Relaxed point defects in Ba3In2O5Cl2 (I4/mmm)

Each is one defect in a periodic cell, named by the atoms that it adds and removes. Nearby atoms may have rearranged, and its site needn't be the most stable one. Unless it was free, the lattice is the bulk crystal's, which may come from another functional.

Cl in place of one Ba atom (Ba14Cl11In10O25, charge -1), loosely relaxed in r2SCAN:
60
Lattice="4.2549 8.5098 0 8.5098 -4.2549 0 -2.1275 -2.1275 -12.5596" pbc="T T T"
O 4.001 -3.806 -12.556
Ba 1.964 -2.068 -12.513
O 8.396 -0.494 -12.549
Ba 2.114 2.086 -12.485
Ba 6.375 2.112 -12.505
Ba 6.339 -2.181 -12.358
In 4.202 4.281 -10.551
In 4.222 -4.27 -10.546
In -0.075 -0.012 -10.522
In 4.239 -0.009 -10.48
In 8.532 0.005 -10.548
O 2.1 -0.004 -10.28
O 6.325 -4.173 -10.162
O 0.038 -2.116 -10.205
O 6.378 -0.014 -10.226
O 4.224 2.121 -10.207
O 8.376 2.121 -10.182
O 2.114 4.179 -10.156
O 4.246 -2.11 -10.12
O 8.478 -2.148 -10.076
O 6.343 4.258 -10.149
Ba 10.6 2.137 -8.626
Ba 2.111 -2.127 -8.506
Ba 6.369 -2.111 -8.455
Ba 2.096 2.09 -8.496
Ba 6.331 2.128 -8.506
Cl -0.037 -0.045 -7.368
Cl 4.231 0 -7.371
Cl 8.52 0.032 -7.391
Cl 8.488 4.235 -7.394
Cl 4.188 4.285 -7.395
Cl 6.4 -2.2 -5.154
Cl 2.109 -2.113 -5.199
Cl 2.097 2.057 -5.221
Cl 6.376 2.157 -5.223
Cl 10.645 2.219 -5.172
Ba 8.519 0.037 -4.184
Ba 8.451 4.281 -4.163
Ba 4.288 0.016 -4.093
Ba 4.222 4.192 -4.136
Ba 0.025 -0.023 -4.017
O 8.441 -2.074 -2.562
O 2.077 4.156 -2.584
O 4.361 -2.222 -2.47
O 6.454 0.128 -2.523
O 6.373 4.274 -2.474
O 4.207 6.275 -2.526
O 2.217 -0.037 -2.45
O 8.621 2.32 -2.407
O 4.236 2.114 -2.325
In 6.398 2.178 -2.078
In 6.336 6.386 -2.051
In 6.415 -1.932 -2.004
In 10.665 1.927 -2.005
In 2.043 2.084 -2.041
O 10.928 4.246 -1.657
Cl 12.166 4.27 -0.476
O 6.462 2.18 -0.011
O 2.2 2.374 -0.013
O 6.621 6.196 -0.032

Cl in place of one Ba atom (Ba14Cl11In10O25, charge -3), loosely relaxed in r2SCAN:
60
Lattice="4.2549 8.5098 0 8.5098 -4.2549 0 -2.1275 -2.1275 -12.5596" pbc="T T T"
In 4.278 -4.337 -10.597
In 8.569 0.068 -10.6
In 4.209 4.294 -10.553
In -0.067 -0.01 -10.547
In 4.238 -0.012 -10.497
O 4.258 -2.13 -10.163
O 2.108 -0.004 -10.213
O 6.38 0.024 -10.248
O 4.227 2.123 -10.201
O 6.357 -4.143 -10.098
O 0.089 -2.113 -10.148
O 8.51 -2.118 -10.099
O 2.134 4.161 -10.085
O 6.364 4.238 -10.136
O 8.39 2.118 -10
Ba 10.634 2.14 -8.607
Ba 2.145 -2.143 -8.518
Ba 6.393 -2.086 -8.504
Ba 2.094 2.097 -8.493
Ba 6.326 2.131 -8.492
Cl -0.012 -0.022 -7.361
Cl 4.237 -0.004 -7.373
Cl 8.514 0.03 -7.351
Cl 4.228 4.265 -7.377
Cl 8.502 4.253 -7.365
Cl 10.643 2.148 -5.258
Cl 2.11 -2.114 -5.217
Cl 6.398 -2.126 -5.232
Cl 2.122 2.097 -5.208
Cl 6.358 2.119 -5.2
Ba 4.284 -0.031 -4.056
Ba 8.526 0.046 -4.076
Ba 4.231 4.228 -4.088
Ba 8.462 4.261 -4.11
Ba 0.002 0.004 -3.987
O 10.522 4.242 -2.596
O 8.495 -2.022 -2.497
O 2.137 4.264 -2.487
O 4.268 6.289 -2.507
O 4.246 -2.155 -2.436
O 2.227 0.01 -2.435
O 6.396 -0.006 -2.414
O 4.24 2.114 -2.37
O 6.366 4.249 -2.379
O 8.514 2.157 -2.334
In 6.371 2.114 -2.088
In 6.425 -2.219 -1.979
In 2.066 2.116 -2.036
In 10.707 2.196 -1.983
In 6.339 6.419 -2.035
O 6.043 -1.759 -0.011
Ba 8.456 -0.062 -0.007
Ba 4.12 0.024 -0.017
O 10.455 1.66 -0.013
O 6.379 2.163 -0.012
O 2.3 2.413 -0.012
Ba 8.452 4.223 -0.027
Ba 4.228 4.283 -0.006
Cl 12.307 4.272 -0.027
O 6.646 6.177 -0.013

Cl in place of one Ba atom (Ba14Cl11In10O25, charge +2, atomic moments summing to 0.8 μB), loosely relaxed in r2SCAN:
60
Lattice="4.2549 8.5098 0 8.5098 -4.2549 0 -2.1275 -2.1275 -12.5596" pbc="T T T"
O 4.328 -4.321 -12.512
O -0.096 -0.047 -12.514
O 4.233 0.026 -12.547
O 8.604 0.034 -12.534
O 4.179 4.278 -12.516
In 4.214 -4.161 -10.463
In 4.254 0.013 -10.475
In 8.425 -0.047 -10.481
In 0.088 0.052 -10.466
In 4.299 4.164 -10.466
O 4.529 -2.12 -10.216
O 2.124 -0.279 -10.23
O 6.391 0.286 -10.241
O 6.384 4.27 -10.154
O -0.307 -2.166 -10.071
O 8.507 -2.124 -10.133
O 4.011 2.131 -10.149
O 8.828 2.165 -10.066
O 2.087 4.56 -10.057
O 6.421 -4.567 -10.049
Cl 10.637 2.129 -9.734
Ba 2.109 -2.144 -8.337
Ba 6.411 -2.142 -8.334
Ba 2.096 2.163 -8.321
Ba 6.391 2.153 -8.342
Cl 0.023 -0.006 -7.469
Cl 8.513 4.276 -7.468
Cl 4.258 0.002 -7.42
Cl 8.47 0.018 -7.448
Cl 4.253 4.243 -7.448
Cl 2.152 -2.13 -5.109
Cl 6.361 -2.108 -5.107
Cl 2.137 2.125 -5.103
Cl 6.373 2.122 -5.085
Cl 10.616 2.118 -5.024
Ba -0.008 -0.003 -4.146
Ba 8.511 -0.008 -4.082
Ba 4.246 4.269 -4.093
Ba 8.519 4.255 -4.085
Ba 4.244 0.001 -4.043
O 8.499 -2.138 -2.354
O 4.257 -2.127 -2.292
O 2.121 0.003 -2.322
O 6.377 -0.001 -2.27
O 4.244 2.127 -2.277
O 8.507 2.124 -2.261
O 2.128 4.246 -2.298
O 6.384 4.26 -2.312
O 10.636 4.253 -2.322
O 4.27 6.388 -2.342
In 6.375 -2.132 -2.061
In 2.114 2.134 -2.064
In 6.377 2.135 -2.082
In 10.643 2.115 -2.1
In 6.396 6.384 -2.066
Ba -0.006 -0.01 -0.349
Ba 8.468 0.026 -0.165
Ba 8.493 4.201 -0.168
Ba 4.287 4.253 -0.184
Ba 4.285 0.065 -0.132

Cl in place of one Ba atom (Ba14Cl11In10O25, charge -2, atomic moments summing to 0.8 μB), loosely relaxed in r2SCAN:
60
Lattice="4.2549 8.5098 0 8.5098 -4.2549 0 -2.1275 -2.1275 -12.5596" pbc="T T T"
O 3.962 -3.802 -12.556
Ba 1.942 -2.087 -12.557
Ba 2.12 2.11 -12.533
Ba 6.331 -2.19 -12.415
In 4.236 -4.292 -10.566
In 8.543 0.025 -10.572
In -0.065 -0.011 -10.529
In 4.245 -0.011 -10.488
In 4.211 4.278 -10.548
O 2.109 -0.004 -10.258
O 6.338 -4.164 -10.152
O 0.06 -2.116 -10.182
O 6.385 -0.008 -10.219
O 4.225 2.119 -10.187
O 4.262 -2.116 -10.114
O 8.488 -2.14 -10.079
O 8.39 2.12 -10.113
O 2.122 4.177 -10.141
O 6.356 4.253 -10.126
Ba 10.615 2.138 -8.62
Ba 2.128 -2.137 -8.502
Ba 6.38 -2.11 -8.461
Ba 2.096 2.098 -8.496
Ba 6.338 2.129 -8.498
Cl -0.019 -0.037 -7.366
Cl 4.236 0.001 -7.37
Cl 8.52 0.029 -7.377
Cl 8.498 4.241 -7.365
Cl 4.207 4.272 -7.394
Cl 6.395 -2.165 -5.179
Cl 2.121 -2.121 -5.192
Cl 2.11 2.073 -5.215
Cl 6.375 2.148 -5.217
Cl 10.66 2.184 -5.203
Ba 4.275 0.003 -4.075
Ba 8.519 0.046 -4.14
Ba 4.243 4.203 -4.116
Ba 8.498 4.264 -4.081
Ba 0.005 -0.01 -3.958
O 2.122 4.209 -2.552
O 8.47 -2.026 -2.534
O 6.403 0.056 -2.495
O 4.249 6.258 -2.505
O 4.283 -2.156 -2.449
O 2.214 -0.002 -2.422
O 8.555 2.195 -2.396
O 6.396 4.253 -2.411
O 4.242 2.124 -2.319
O 10.605 4.245 -2.242
In 6.391 2.129 -2.078
In 6.414 -2.049 -1.99
In 10.683 2.033 -2.004
In 2.044 2.115 -2.034
In 6.339 6.4 -2.041
Cl 12.2 4.287 -0.315
O 10.491 1.637 -0.002
O 6.47 2.179 -0.007
O 2.241 2.404 -0.007
Ba 8.514 4.225 -0.038
O 6.651 6.197 -0.018

Cl in place of one In atom (Ba15Cl11In9O25, charge +2), loosely relaxed in r2SCAN:
60
Lattice="4.2549 8.5098 0 8.5098 -4.2549 0 -2.1275 -2.1275 -12.5596" pbc="T T T"
Ba 6.35 -2.202 -12.49
O -0.136 -0.218 -12.543
O 4.517 4.332 -12.538
Ba 2.068 -2.075 -12.409
Ba 6.273 2.244 -12.359
In 4.241 -4.232 -10.492
O 8.482 -2.086 -10.468
In -0.03 -0.007 -10.492
In 4.245 0.012 -10.508
O 2.081 4.247 -10.463
In 4.248 4.266 -10.473
In 8.483 0.022 -10.356
O 8.51 2.12 -10.378
O 2.101 0.003 -10.311
O 6.357 -4.216 -10.197
O -0.017 -2.142 -10.168
O 4.23 -2.096 -10.2
O 6.394 0.041 -10.23
O 4.269 2.141 -10.226
O 6.391 4.234 -10.147
Ba 2.138 2.102 -8.575
Ba 2.104 -2.125 -8.471
Ba 6.346 -2.118 -8.505
Ba 10.649 2.159 -8.521
Ba 6.351 2.152 -8.439
Cl -0.011 0.04 -7.485
Cl 8.537 -0.007 -7.532
Cl 8.513 4.247 -7.46
Cl 4.243 0.013 -7.447
Cl 4.188 4.244 -7.437
Cl 2.13 -2.155 -5.202
Cl 2.11 2.079 -5.204
Cl 10.585 2.153 -5.21
Cl 6.428 -2.157 -5.147
Cl 6.418 2.165 -5.098
Ba 8.488 4.31 -4.222
Ba 0.028 -0.131 -4.057
Ba 8.603 -0.065 -4.108
Ba 4.264 0.053 -4.131
Ba 4.14 4.326 -3.924
O 4.36 -2.174 -2.512
O 2.192 -0.021 -2.459
O 8.343 -2.388 -2.36
O 6.578 0.156 -2.428
O 6.573 4.197 -2.385
O 4.208 2.171 -2.251
O 8.889 2.201 -2.216
O 1.953 4.088 -2.246
O 4.405 6.311 -2.164
In 6.359 -1.92 -2.061
In 2.055 2.036 -2.058
O 10.599 3.84 -2.094
In 6.481 6.37 -2.052
In 6.267 2.175 -2.027
Cl 10.379 2.333 -1.926
O 10.482 2.135 -0.419
Ba 4.111 4.29 -0.084
O 6.304 -2.011 -0.012
O 6.594 2.131 -0.007
Ba 4.333 8.464 0.001

Cl in place of one In atom (Ba15Cl11In9O25, charge -2), loosely relaxed in r2SCAN:
60
Lattice="4.2549 8.5098 0 8.5098 -4.2549 0 -2.1275 -2.1275 -12.5596" pbc="T T T"
O 3.755 0.182 -12.497
O 4.817 4.098 -12.502
Ba 2.132 -2.108 -12.42
O 8.495 -0.011 -12.378
In 4.255 -4.282 -10.533
In 0.011 0.038 -10.526
In 4.181 0.044 -10.49
In 4.347 4.2 -10.504
O 0.057 -2.118 -10.363
In 8.505 -0.012 -10.363
O 4.204 -2.136 -10.337
O 2.215 4.249 -10.305
O 6.387 -4.237 -10.232
O 6.304 -0.02 -10.246
O 8.517 2.118 -10.091
O 8.508 -2.126 -10.04
O 2.09 -0.023 -9.996
O 4.261 2.125 -10.023
O 6.434 4.28 -10.004
Ba 10.706 2.13 -8.637
Ba 6.339 -2.153 -8.535
Ba 2.124 -2.131 -8.451
Ba 6.392 2.127 -8.469
Ba 2.135 2.131 -8.443
Cl 8.486 -0.01 -7.454
Cl -0.014 -0.016 -7.355
Cl 4.268 -0.037 -7.361
Cl 4.273 4.268 -7.364
Cl 8.536 4.274 -7.384
Cl 10.593 2.08 -5.605
Cl 2.203 -2.139 -5.214
Cl 6.314 2.136 -5.24
Cl 6.487 -2.147 -5.125
Cl 2.043 2.144 -5.145
Ba 4.266 0.002 -4.101
Ba 8.532 4.045 -4.052
Ba 0.05 -0.144 -3.953
Ba 4.2 4.466 -4.014
Ba 8.486 0.141 -3.932
O 4.373 -2.288 -2.606
O 4.166 2.262 -2.603
Cl 10.642 2.203 -2.546
O 6.381 4.266 -2.499
O 10.685 4.124 -2.4
O 2.068 4.297 -2.404
O 8.491 -2.164 -2.337
O 2.319 0.05 -2.278
O 6.202 -0.039 -2.234
In 6.386 -2.11 -2.069
O 8.131 2.028 -2.057
In 2.125 2.13 -2.083
In 6.139 2.178 -1.998
In 6.641 6.345 -1.996
O 4.644 6.505 -2.012
Ba 4.126 4.513 -0.169
Ba 8.704 0.22 -0.126
Ba 8.625 3.996 -0.146
Ba 12.591 4.04 -0.099
O 6.296 -2.456 -0.029
O 2.232 2.42 -0.024

Cl in place of one In atom (Ba15Cl11In9O25, charge -1, atomic moments summing to 0.9 μB), loosely relaxed in r2SCAN:
60
Lattice="4.2549 8.5098 0 8.5098 -4.2549 0 -2.1275 -2.1275 -12.5596" pbc="T T T"
O 4.131 0.051 -12.531
O 4.4 4.266 -12.54
Ba 2.099 -2.051 -12.423
O 8.51 0.029 -12.364
In 4.268 -4.263 -10.523
In -0.004 0.019 -10.5
In 4.226 0.019 -10.472
In 4.304 4.235 -10.475
O 0.05 -2.119 -10.251
In 8.516 0.009 -10.341
O 6.386 -4.245 -10.222
O 4.221 -2.137 -10.247
O 6.344 -0.006 -10.163
O 2.181 4.25 -10.198
O 8.513 -2.135 -10.117
O 2.119 -0.024 -10.116
O 4.281 2.128 -10.126
O 8.511 2.146 -10.088
O 6.41 4.275 -10.134
Ba 10.681 2.139 -8.561
Ba 2.125 -2.136 -8.461
Ba 6.363 -2.148 -8.51
Ba 2.147 2.13 -8.479
Ba 6.39 2.144 -8.46
Cl 0.013 0.004 -7.373
Cl 4.261 -0.026 -7.362
Cl 8.496 -0.022 -7.405
Cl 4.272 4.267 -7.365
Cl 8.521 4.279 -7.377
Cl 10.61 2.121 -5.502
Cl 2.184 -2.146 -5.205
Cl 2.083 2.112 -5.181
Cl 6.327 2.144 -5.222
Cl 6.441 -2.162 -5.114
Ba 0.044 -0.106 -4.081
Ba 4.287 0.011 -4.113
Ba 8.491 4.134 -4.116
Ba 8.536 0.087 -4.009
Ba 4.158 4.372 -4.016
O 4.373 -2.276 -2.495
O 4.209 2.181 -2.489
O 8.439 -2.288 -2.372
O 2.253 -0.007 -2.374
Cl 10.631 2.333 -2.426
O 10.655 4.012 -2.354
O 6.364 4.284 -2.422
O 6.33 0.027 -2.31
O 8.282 2.155 -2.286
O 2.028 4.173 -2.343
O 4.489 6.426 -2.263
In 2.104 2.089 -2.077
In 6.395 -2.04 -2.037
In 6.235 2.177 -2.039
In 6.557 6.368 -2.048
Ba 8.744 0.266 -0.114
Ba 4.119 4.45 -0.123
O 6.282 -2.418 -0.023
O 2.255 2.218 -0.008
Ba 8.573 4.105 -0.005
Ba 12.645 4.07 -0.047

Cl in place of one In atom (Ba15Cl11In9O25, charge -3, atomic moments summing to 0.9 μB), loosely relaxed in r2SCAN:
60
Lattice="4.2549 8.5098 0 8.5098 -4.2549 0 -2.1275 -2.1275 -12.5596" pbc="T T T"
O 4.083 -4.235 -12.538
O 0.184 0.019 -12.533
O 3.72 0.13 -12.486
O 4.821 4.111 -12.497
O 8.506 -0.027 -12.433
Ba 2.129 -2.122 -12.345
In 4.25 -4.238 -10.49
In 0.018 -0.001 -10.487
In 4.189 0.042 -10.487
In 4.34 4.184 -10.503
In 8.501 -0.023 -10.414
O 0.079 -2.156 -10.261
O 2.199 4.216 -10.31
O 6.386 -4.231 -10.225
O 4.192 -2.105 -10.187
O 6.319 -0.012 -10.249
O 8.506 2.131 -10.201
O 8.503 -2.147 -10.116
O 4.268 2.115 -10.005
O 6.426 4.282 -9.964
O 2.096 -0.031 -9.948
Ba 10.688 2.106 -8.703
Ba 6.346 -2.143 -8.536
Ba 2.126 2.125 -8.455
Ba 6.406 2.127 -8.47
Ba 2.112 -2.136 -8.387
Cl 8.481 -0.029 -7.529
Cl -0.046 -0.007 -7.363
Cl 4.281 -0.015 -7.357
Cl 4.267 4.221 -7.353
Cl 8.55 4.276 -7.378
Cl 10.538 1.983 -5.753
Cl 2.123 -2.134 -5.201
Cl 6.501 -2.117 -5.2
Cl 2.025 2.138 -5.205
Cl 6.409 2.144 -5.243
Ba 4.267 0.015 -4.162
Ba 8.588 4.102 -3.992
Ba 4.16 4.428 -3.967
Ba -0.044 -0.11 -3.904
Ba 8.585 0.144 -3.88
Cl 10.65 2.221 -2.851
O 4.317 -2.158 -2.627
O 4.222 2.17 -2.617
O 6.392 4.26 -2.51
O 2.225 -0.006 -2.412
O 6.3 0.025 -2.412
O 8.501 -2.139 -2.273
O 2.099 4.048 -2.241
O 10.669 4.461 -2.188
In 6.367 -1.993 -2.052
In 2.152 2.015 -2.052
In 6.186 2.175 -1.988
In 6.602 6.345 -1.995
O 8.19 2.068 -1.934
O 4.598 6.449 -1.93
Ba 8.763 0.176 -0.182
Ba 8.702 4.037 -0.17
Ba 12.522 4.057 -0.175
Ba 4.071 4.462 -0.192

Ba in place of one O atom (Ba16Cl10In10O24, charge +2), loosely relaxed in r2SCAN:
60
Lattice="4.2549 8.5098 0 8.5098 -4.2549 0 -2.1275 -2.1275 -12.5596" pbc="T T T"
O 5.118 -4.214 -12.534
In 2.967 -3.693 -11.133
In 0.332 -0.058 -10.642
In 4.277 -0.123 -10.553
In 8.539 -0.066 -10.509
In 4.065 4.248 -10.507
O -0.666 -1.865 -10.307
O 6.405 -0.081 -10.309
O 4.243 2.036 -10.33
Ba 5.674 -4.57 -10.22
O 8.263 -2.348 -10.167
O 8.458 2.029 -10.177
O 4.316 -2.25 -10.023
O 2.241 -0.213 -9.98
O 2.064 4.093 -9.903
O 5.861 4.449 -9.525
Ba 6.387 2.142 -8.515
Ba 2.138 1.985 -8.44
Ba 6.383 -1.943 -8.285
Ba 2.219 -2.121 -8.122
Ba 10.712 1.706 -8.025
Cl -0.173 -0.077 -7.439
Cl 8.465 -0.079 -7.273
Cl 4.333 0.087 -7.312
Cl 8.699 4.16 -7.302
Cl 4.231 4.05 -7.096
Cl 2.148 2.126 -5.163
Cl 6.408 -2.109 -5.138
Cl 6.513 2.209 -5.103
Cl 2.229 -2.1 -5.032
Cl 10.667 2.167 -4.993
Ba 0.037 0.047 -4.171
Ba 4.361 0.036 -4.203
Ba 8.521 0.026 -4.113
Ba 4.328 4.306 -4.086
Ba 8.625 4.332 -3.993
O 8.558 -2.107 -2.568
O 4.301 2.204 -2.505
O 6.416 0.043 -2.38
O 2.186 0.053 -2.413
O 2.164 4.323 -2.423
O 4.355 6.433 -2.401
O 4.364 -2.013 -2.286
In 2.117 2.226 -2.256
O 6.471 4.293 -2.292
O 10.72 4.298 -2.275
In 6.464 2.169 -2.182
O 8.59 2.174 -2.24
In 10.73 2.165 -2.114
In 6.497 6.409 -2.084
In 6.492 -2.08 -1.921
Ba 4.167 0.374 -0.664
Ba 0.109 -0.117 -0.395
Ba 8.679 0.135 -0.208
Ba 4.382 4.318 -0.212
O 6.299 2.095 -0.08
O 2.284 2.256 -0.135
O 10.857 2.034 -0.018
Ba 8.465 4.009 -0.017
O 6.229 6.42 -0.004

Ba in place of one O atom (Ba16Cl10In10O24, charge +4), loosely relaxed in r2SCAN:
60
Lattice="4.2549 8.5098 0 8.5098 -4.2549 0 -2.1275 -2.1275 -12.5596" pbc="T T T"
O 3.84 -4.253 -12.498
O 0.417 0.034 -12.491
Ba 6.385 -4.252 -11.37
In 4.418 -0.056 -10.553
In 8.503 -0.03 -10.561
In 4.099 4.294 -10.547
In 3.606 -4.157 -10.44
In 0.653 -0.102 -10.435
O 4.733 -2.381 -10.306
O -0.471 -1.88 -10.323
O 4.249 2.12 -10.282
O 8.342 -2.416 -10.188
O 8.682 2.416 -10.217
O 2.024 4.192 -10.177
O 6.483 0.052 -10.148
O 2.523 -0.273 -9.756
O 5.993 4.513 -9.751
Ba 2.2 2.109 -8.399
Ba 6.304 2.135 -8.409
Ba 6.445 -2.033 -8.284
Ba 10.571 2.034 -8.325
Ba 2.134 -2.136 -8.017
Cl -0.059 -0.037 -7.396
Cl 8.513 0.008 -7.393
Cl 8.576 4.274 -7.388
Cl 4.343 0.01 -7.259
Cl 4.15 4.241 -7.27
Cl 6.472 -2.121 -5.051
Cl 2.025 2.103 -5.099
Cl 10.648 2.143 -5.101
Cl 6.409 2.174 -5.13
Cl 2.108 -2.141 -4.987
Ba 0.012 -0.017 -4.155
Ba 8.493 0.047 -4.205
Ba 4.268 0.021 -4.146
Ba 4.2 4.199 -4.121
Ba 8.557 4.296 -4.135
O 4.292 -2.096 -2.418
O 2.062 0.011 -2.36
O 6.457 0.004 -2.387
O 4.224 2.103 -2.414
O 8.504 2.208 -2.411
O 2.012 4.238 -2.419
O 10.733 4.269 -2.395
O 4.263 6.304 -2.376
In 10.64 2.124 -2.254
O 6.387 4.257 -2.346
In 6.334 2.158 -2.22
In 6.44 6.363 -2.197
In 6.407 -2.129 -2.002
In 2.101 2.138 -1.994
O 8.507 -2.132 -1.554
Ba 8.502 0.517 -0.457
Ba 4.251 0.005 -0.397
Ba 4.243 7.989 -0.407
Ba 4.368 4.213 -0.217
Ba 8.432 4.29 -0.235
O 6.349 2.113 -0.075
O 10.619 2.127 -0.096
O 6.425 6.393 -0.064

Ba in place of one O atom (Ba16Cl10In10O24, charge +3, atomic moments summing to 0.8 μB), loosely relaxed in r2SCAN:
60
Lattice="4.2549 8.5098 0 8.5098 -4.2549 0 -2.1275 -2.1275 -12.5596" pbc="T T T"
O 3.814 -4.257 -12.498
O 0.444 0.037 -12.491
Ba 6.388 -4.241 -11.379
In 8.502 -0.027 -10.559
In 4.408 -0.062 -10.549
In 4.111 4.303 -10.543
In 3.614 -4.147 -10.433
In 0.647 -0.108 -10.425
O 4.746 -2.369 -10.316
O -0.486 -1.89 -10.339
O 4.251 2.121 -10.299
O 8.342 -2.412 -10.184
O 8.695 2.42 -10.221
O 2.036 4.18 -10.182
O 6.47 0.063 -10.145
O 2.514 -0.264 -9.732
O 6.004 4.506 -9.727
Ba 2.2 2.119 -8.418
Ba 6.308 2.132 -8.427
Ba 6.452 -2.029 -8.305
Ba 10.568 2.024 -8.342
Ba 2.133 -2.135 -8.021
Cl -0.071 -0.047 -7.371
Cl 8.592 4.278 -7.366
Cl 8.513 0.009 -7.341
Cl 4.34 0.009 -7.242
Cl 4.156 4.234 -7.246
Cl 6.412 2.181 -5.166
Cl 6.463 -2.119 -5.089
Cl 2.029 2.1 -5.142
Cl 10.648 2.143 -5.129
Cl 2.106 -2.143 -5.012
Ba 8.491 0.041 -4.192
Ba 0.011 -0.01 -4.146
Ba 4.269 0.024 -4.142
Ba 4.197 4.196 -4.111
Ba 8.558 4.294 -4.127
O 4.293 -2.093 -2.435
O 2.061 0.011 -2.365
O 6.457 0.002 -2.388
O 4.221 2.101 -2.428
O 8.497 2.206 -2.411
O 2.004 4.235 -2.428
O 6.386 4.257 -2.35
O 10.735 4.27 -2.404
O 4.267 6.303 -2.382
In 10.638 2.123 -2.26
In 6.329 2.158 -2.223
In 6.442 6.363 -2.198
In 6.407 -2.131 -1.998
In 2.098 2.138 -1.989
O 8.506 -2.134 -1.526
Ba 4.251 0.003 -0.394
Ba 8.498 0.527 -0.428
Ba 4.241 7.963 -0.388
Ba 4.379 4.212 -0.19
Ba 8.424 4.294 -0.211
O 6.335 2.114 -0.08
O 10.612 2.129 -0.109
O 6.44 6.394 -0.068

Ba in place of one O atom (Ba16Cl10In10O24, charge +1, atomic moments summing to 0.7 μB), loosely relaxed in r2SCAN:
60
Lattice="4.2549 8.5098 0 8.5098 -4.2549 0 -2.1275 -2.1275 -12.5596" pbc="T T T"
O 5.148 -4.232 -12.5
Ba 6.31 1.87 -12.542
In 3.013 -3.701 -11.226
In 4.257 -0.126 -10.557
In 0.229 -0.044 -10.613
In 8.558 -0.063 -10.499
In 4.115 4.268 -10.49
O -0.575 -2.049 -10.266
O 6.367 -0.069 -10.334
O 4.23 2.046 -10.337
O 8.438 2.016 -10.205
Ba 5.634 -4.585 -10.149
O 8.365 -2.188 -10.137
O 2.208 -0.213 -10.072
O 4.323 -2.274 -10.048
O 2.096 4.093 -9.897
O 5.989 4.349 -9.573
Ba 2.126 1.975 -8.483
Ba 6.395 2.104 -8.516
Ba 6.422 -1.935 -8.317
Ba 2.181 -2.135 -8.219
Ba 10.76 1.679 -8.033
Cl -0.168 -0.079 -7.356
Cl 4.31 0.053 -7.317
Cl 8.706 4.16 -7.271
Cl 8.477 -0.06 -7.222
Cl 4.279 4.039 -7.106
Cl 6.402 -2.095 -5.159
Cl 2.145 2.14 -5.178
Cl 2.218 -2.098 -5.087
Cl 6.504 2.204 -5.118
Cl 10.663 2.17 -4.998
Ba 4.348 0.032 -4.188
Ba 8.506 0.037 -4.091
Ba 0.029 0.056 -4.147
Ba 4.326 4.316 -4.074
Ba 8.62 4.341 -3.991
O 8.538 -2.09 -2.565
O 4.294 2.205 -2.527
O 6.403 0.042 -2.367
O 2.17 0.057 -2.414
O 2.155 4.34 -2.441
O 4.351 6.446 -2.403
O 4.358 -2.007 -2.323
In 2.103 2.243 -2.26
O 6.462 4.294 -2.319
O 10.712 4.314 -2.272
In 6.449 2.17 -2.179
O 8.578 2.181 -2.238
In 10.723 2.179 -2.111
In 6.494 6.408 -2.081
In 6.476 -2.07 -1.881
Ba 4.107 0.435 -0.624
Ba 0.11 -0.139 -0.346
Ba 8.699 0.133 -0.169
O 2.276 2.301 -0.154
O 6.277 2.11 -0.087
Ba 4.372 4.323 -0.137
O 10.857 2.055 -0.026
O 6.24 6.383 -0.011

Ba in place of one Cl atom (Ba16Cl9In10O25, charge +3), loosely relaxed in r2SCAN:
60
Lattice="4.2549 8.5098 0 8.5098 -4.2549 0 -2.1275 -2.1275 -12.5596" pbc="T T T"
O 4.352 -0.033 -12.528
Ba 2.298 2.116 -12.461
Ba 6.296 -2.193 -12.447
Ba 6.358 2.094 -12.43
In 0.046 0.07 -10.582
In 4.177 -4.25 -10.53
O 6.363 -4.255 -10.485
In 8.476 -0.072 -10.529
In 4.299 4.253 -10.531
O 0.022 -2.078 -10.436
In 4.273 -0.039 -10.436
O 2.125 4.2 -10.372
O 8.429 2.098 -10.348
O 2.143 0.015 -10.176
O 4.273 2.126 -10.232
O 4.262 -2.169 -10.117
O 6.384 -0.041 -10.083
O 8.501 -2.148 -9.97
O 6.353 4.248 -9.995
Ba 10.633 2.148 -9.013
Ba 2.1 -2.102 -8.482
Ba 2.16 2.115 -8.481
Ba 6.374 2.092 -8.46
Ba 6.366 -2.184 -8.432
Cl 4.243 -0.017 -7.379
Cl 8.734 0.176 -7.254
Cl 4.013 4.47 -7.251
Cl 8.747 3.939 -7.214
Cl -0.309 -0.33 -7.147
Ba 10.558 1.893 -5.577
Cl 6.326 -2.227 -5.172
Cl 2.047 -2.064 -5.16
Cl 6.469 2.071 -5.22
Cl 2.147 2.206 -5.198
Ba 4.239 0.043 -4.084
Ba 8.27 -0.186 -3.986
Ba 4.495 4.129 -3.991
Ba 8.395 4.381 -3.999
Ba 0.117 0.138 -3.934
O 2.144 4.387 -2.937
O 8.555 2.099 -2.688
O 4.2 -2.057 -2.457
O 10.634 4.209 -2.475
O 4.24 6.405 -2.451
O 6.336 -0.021 -2.287
O 4.308 2.151 -2.33
O 8.493 -2.097 -2.178
O 2.114 0.109 -2.223
O 6.423 4.25 -2.238
In 2.183 2.292 -2.112
In 6.371 6.428 -2.069
In 6.296 -2.168 -2.044
In 6.469 2.099 -2.037
In 10.619 2.089 -2.032
Ba 4.239 0.041 -0.097
Ba 0.099 0.067 -0.092
O 2.233 2.504 -0.068
O 6.079 -2.129 -0.012
O 10.404 1.916 -0.022
O 6.443 6.391 -0.023
